Relaxed point defects in Sc3Sb2Te (Immm)

Each is one defect in a periodic cell, named by the atoms that it adds and removes. Nearby atoms may have rearranged, and its site needn't be the most stable one. Unless it was free, the lattice is the bulk crystal's, which may come from another functional.

One interstitial Cl atom (ClSb24Sc36Te12), relaxed in r2SCAN+rVV10 with the lattice free:
73
Lattice="0 -11.738 0 -12.5655 5.869 0.0021 0.0021 -5.869 -12.4933" pbc="T T T"
Te -4.166 -14.743 -12.489
Te -0.027 -14.743 -12.49
Sc -8.406 -11.775 -12.489
Sc -4.233 -11.805 -12.489
Te -4.706 -8.992 -12.485
Te -8.472 -8.835 -12.488
Cl -2.096 -7.621 -12.49
Sc -4.088 -6.031 -12.489
Sc -0.105 -6.031 -12.49
Sc -12.525 -5.936 -12.489
Sc -8.352 -5.906 -12.489
Te -8.286 -2.966 -12.489
Sb -2.097 -11.622 -10.459
Sb -6.32 -11.762 -10.416
Sb -10.439 -5.893 -10.416
Sb -6.255 -5.878 -10.443
Sb -10.505 -0.008 -10.443
Sc -2.097 -14.529 -10.29
Sc -10.497 -8.811 -10.302
Sc -6.263 -2.942 -10.302
Sc -6.42 -8.813 -10.239
Sc -2.103 -8.705 -10.207
Sb -2.098 -5.653 -10.211
Sc -10.342 -2.944 -10.241
Sc -8.412 -11.734 -8.41
Sc -4.202 -11.717 -8.419
Sc -8.348 -5.865 -8.41
Sc -12.558 -5.847 -8.418
Sb -0.007 -14.638 -8.277
Sb -4.214 -8.782 -8.304
Sc -4.241 -5.843 -8.345
Sb -12.549 -2.913 -8.306
Sb -4.187 -2.9 -8.276
Sc -12.52 0.026 -8.345
Sb -8.437 -8.8 -8.249
Sb -8.324 -2.931 -8.249
Te -6.304 -11.723 -6.273
Te -2.097 -11.688 -6.274
Sc -6.267 -8.789 -6.26
Sc -2.097 -8.746 -6.253
Te -10.456 -5.854 -6.273
Sc -10.495 -2.92 -6.261
Sc -10.493 -8.789 -6.224
Te -6.304 -5.854 -6.211
Te -2.098 -5.819 -6.213
Sc -6.266 -2.92 -6.223
Sc -2.098 -2.877 -6.233
Te -10.456 0.015 -6.211
Sb -8.324 -8.8 -4.235
Sb -4.188 -8.769 -4.209
Sb -0.008 -8.769 -4.21
Sb -8.436 -2.931 -4.234
Sb -4.212 -2.913 -4.178
Sb -12.546 2.956 -4.18
Sc -8.412 -5.865 -4.074
Sc -12.52 -5.843 -4.139
Sc -4.202 -5.847 -4.066
Sc -12.559 0.021 -4.065
Sc -8.349 0.004 -4.074
Sc -4.241 0.026 -4.139
Sb -2.097 -11.522 -2.275
Sc -2.092 -2.836 -2.279
Sc -6.263 -8.811 -2.182
Sc -2.098 -8.66 -2.196
Sc -10.498 -2.942 -2.182
Sc -6.418 -2.944 -2.243
Sc -10.341 2.925 -2.245
Sb -6.321 -5.893 -2.068
Sb -10.44 -0.024 -2.068
Sb -10.505 -5.878 -2.041
Sb -2.098 -5.753 -2.027
Sb -6.256 -0.008 -2.041
Te -12.055 2.746 0.001
